Relaxed structures from a DFT study of atomic Mo adsorbed on Mo/N-terminated β-Mo2N(001)

They can include metastable forms and reference structures, such as a clean host or a free molecule. Learned potentials proposed many of the starting structures, and made any amorphous part.

A slab (Mo73N36), relaxed in rev-vdW-DF2 with the first 72 atoms held:
109
Lattice="12.0037 0 0 -3.0009 9.0027 0 0 0 25" pbc="T T F"
Mo 1.511 1.5 6
Mo 7.512 1.5 6
Mo -1.49 4.501 6
Mo 4.511 4.501 6
Mo 1.51 7.502 6
Mo 7.512 7.502 6
N 0.01 0 6.094
N 6.012 0 6.094
N 3.011 3.001 6.094
N 9.013 3.001 6.094
N 0.01 6.002 6.094
N 6.012 6.002 6.094
Mo 4.511 1.5 6.188
Mo 10.513 1.5 6.188
Mo 1.511 4.501 6.188
Mo 7.512 4.501 6.188
Mo -1.49 7.502 6.188
Mo 4.511 7.502 6.188
Mo 3.011 0 7.997
Mo 9.013 0 7.997
Mo 0.01 3.001 7.997
Mo 6.012 3.001 7.997
Mo 3.011 6.002 7.997
Mo 9.013 6.002 7.997
N 1.511 1.5 8.091
N 7.512 1.5 8.091
N -1.49 4.501 8.091
N 4.511 4.501 8.091
N 1.51 7.502 8.091
N 7.512 7.502 8.091
Mo 0.01 0 8.185
Mo 6.012 0 8.185
Mo 3.011 3.001 8.185
Mo 9.013 3.001 8.185
Mo 0.01 6.002 8.185
Mo 6.012 6.002 8.185
Mo 4.511 1.5 9.993
Mo 10.513 1.5 9.993
Mo 1.511 4.501 9.993
Mo 7.512 4.501 9.993
Mo -1.49 7.502 9.993
Mo 4.511 7.502 9.993
N 3.011 0 10.088
N 9.013 0 10.088
N 0.01 3.001 10.088
N 6.012 3.001 10.088
N 3.011 6.002 10.088
N 9.013 6.002 10.088
Mo 1.511 1.5 10.182
Mo 7.512 1.5 10.182
Mo -1.49 4.501 10.182
Mo 4.511 4.501 10.182
Mo 1.51 7.502 10.182
Mo 7.512 7.502 10.182
Mo 0.01 0 11.99
Mo 6.012 0 11.99
Mo 3.011 3.001 11.99
Mo 9.013 3.001 11.99
Mo 0.01 6.002 11.99
Mo 6.012 6.002 11.99
N 4.511 1.5 12.084
N 10.513 1.5 12.084
N 1.511 4.501 12.084
N 7.512 4.501 12.084
N -1.49 7.502 12.084
N 4.511 7.502 12.084
Mo 3.011 0 12.178
Mo 9.013 0 12.178
Mo 0.01 3.001 12.178
Mo 6.012 3.001 12.178
Mo 3.011 6.002 12.178
Mo 9.013 6.002 12.178
N 6.01 0.004 14.054
Mo 1.514 1.483 14.134
Mo 7.508 1.519 14.134
N 3.013 2.997 14.054
N 9.005 3.006 14.054
Mo 10.501 4.491 14.142
N 0.025 5.983 14.051
N 5.996 6.021 14.051
Mo 7.524 7.513 14.142
N -2.983 8.998 14.053
Mo 10.514 1.501 14.24
Mo 1.552 4.533 14.245
Mo 4.496 4.51 14.162
Mo 7.501 4.526 14.244
Mo -1.479 7.478 14.244
Mo 1.525 7.494 14.162
Mo 4.469 7.47 14.245
Mo 4.511 1.501 14.262
Mo 6.006 3.009 15.987
Mo 0.01 6.026 16.044
Mo 3.01 6.002 15.992
Mo 6.013 5.977 16.045
Mo 9.012 6.001 15.988
Mo 0.016 8.996 15.987
Mo 9.04 0.044 16.096
Mo 11.957 0.04 16.101
Mo -0.018 2.959 16.096
Mo 3.033 3.01 16.052
Mo 9.069 2.961 16.1
Mo 2.989 8.994 16.052
N 1.588 1.484 16.265
N 7.435 1.518 16.266
N 4.5 4.516 16.345
N -1.483 4.568 16.284
N 7.505 7.435 16.284
N 1.522 7.487 16.345
Mo 10.516 1.498 17.603

A slab (Mo73N36), relaxed in rev-vdW-DF2 with the first 72 atoms held:
109
Lattice="12.0037 0 0 -3.0009 9.0027 0 0 0 25" pbc="T T F"
Mo 1.511 1.5 6
Mo 7.512 1.5 6
Mo -1.49 4.501 6
Mo 4.511 4.501 6
Mo 1.51 7.502 6
Mo 7.512 7.502 6
N 0.01 0 6.094
N 6.012 0 6.094
N 3.011 3.001 6.094
N 9.013 3.001 6.094
N 0.01 6.002 6.094
N 6.012 6.002 6.094
Mo 4.511 1.5 6.188
Mo 10.513 1.5 6.188
Mo 1.511 4.501 6.188
Mo 7.512 4.501 6.188
Mo -1.49 7.502 6.188
Mo 4.511 7.502 6.188
Mo 3.011 0 7.997
Mo 9.013 0 7.997
Mo 0.01 3.001 7.997
Mo 6.012 3.001 7.997
Mo 3.011 6.002 7.997
Mo 9.013 6.002 7.997
N 1.511 1.5 8.091
N 7.512 1.5 8.091
N -1.49 4.501 8.091
N 4.511 4.501 8.091
N 1.51 7.502 8.091
N 7.512 7.502 8.091
Mo 0.01 0 8.185
Mo 6.012 0 8.185
Mo 3.011 3.001 8.185
Mo 9.013 3.001 8.185
Mo 0.01 6.002 8.185
Mo 6.012 6.002 8.185
Mo 4.511 1.5 9.993
Mo 10.513 1.5 9.993
Mo 1.511 4.501 9.993
Mo 7.512 4.501 9.993
Mo -1.49 7.502 9.993
Mo 4.511 7.502 9.993
N 3.011 0 10.088
N 9.013 0 10.088
N 0.01 3.001 10.088
N 6.012 3.001 10.088
N 3.011 6.002 10.088
N 9.013 6.002 10.088
Mo 1.511 1.5 10.182
Mo 7.512 1.5 10.182
Mo -1.49 4.501 10.182
Mo 4.511 4.501 10.182
Mo 1.51 7.502 10.182
Mo 7.512 7.502 10.182
Mo 0.01 0 11.99
Mo 6.012 0 11.99
Mo 3.011 3.001 11.99
Mo 9.013 3.001 11.99
Mo 0.01 6.002 11.99
Mo 6.012 6.002 11.99
N 4.511 1.5 12.084
N 10.513 1.5 12.084
N 1.511 4.501 12.084
N 7.512 4.501 12.084
N -1.49 7.502 12.084
N 4.511 7.502 12.084
Mo 3.011 0 12.178
Mo 9.013 0 12.178
Mo 0.01 3.001 12.178
Mo 6.012 3.001 12.178
Mo 3.011 6.002 12.178
Mo 9.013 6.002 12.178
N 5.997 6.022 14.048
N 6.01 0.005 14.053
Mo 7.491 1.534 14.108
N 3.013 2.997 14.058
N 9.007 3.009 14.053
N 0.027 5.984 14.055
Mo 7.539 7.495 14.119
N -2.979 8.999 14.05
Mo 1.506 1.486 14.152
Mo 10.542 1.527 14.235
Mo 4.493 4.513 14.16
Mo 7.502 4.521 14.242
Mo 10.508 4.48 14.154
Mo -1.484 7.475 14.245
Mo 1.526 7.491 14.165
Mo 4.449 7.45 14.237
Mo 4.517 1.507 14.262
Mo 1.542 4.522 14.255
Mo 6.013 3.013 15.984
Mo -0.005 6.018 16.047
Mo 3.018 6.013 15.995
Mo 6.005 5.963 16.043
Mo 9.014 6 15.986
Mo 0.014 8.995 15.984
Mo 11.973 0.062 16.098
Mo -0.028 2.947 16.076
Mo 3.024 2.997 16.055
Mo 9.093 2.977 16.1
Mo 2.972 8.986 16.053
Mo 9.062 0.065 16.158
N 7.425 1.517 16.235
N 1.57 1.484 16.298
N -1.477 4.544 16.313
N 4.485 4.509 16.345
N 7.513 7.419 16.253
N 1.506 7.48 16.349
Mo 10.362 1.346 17.66
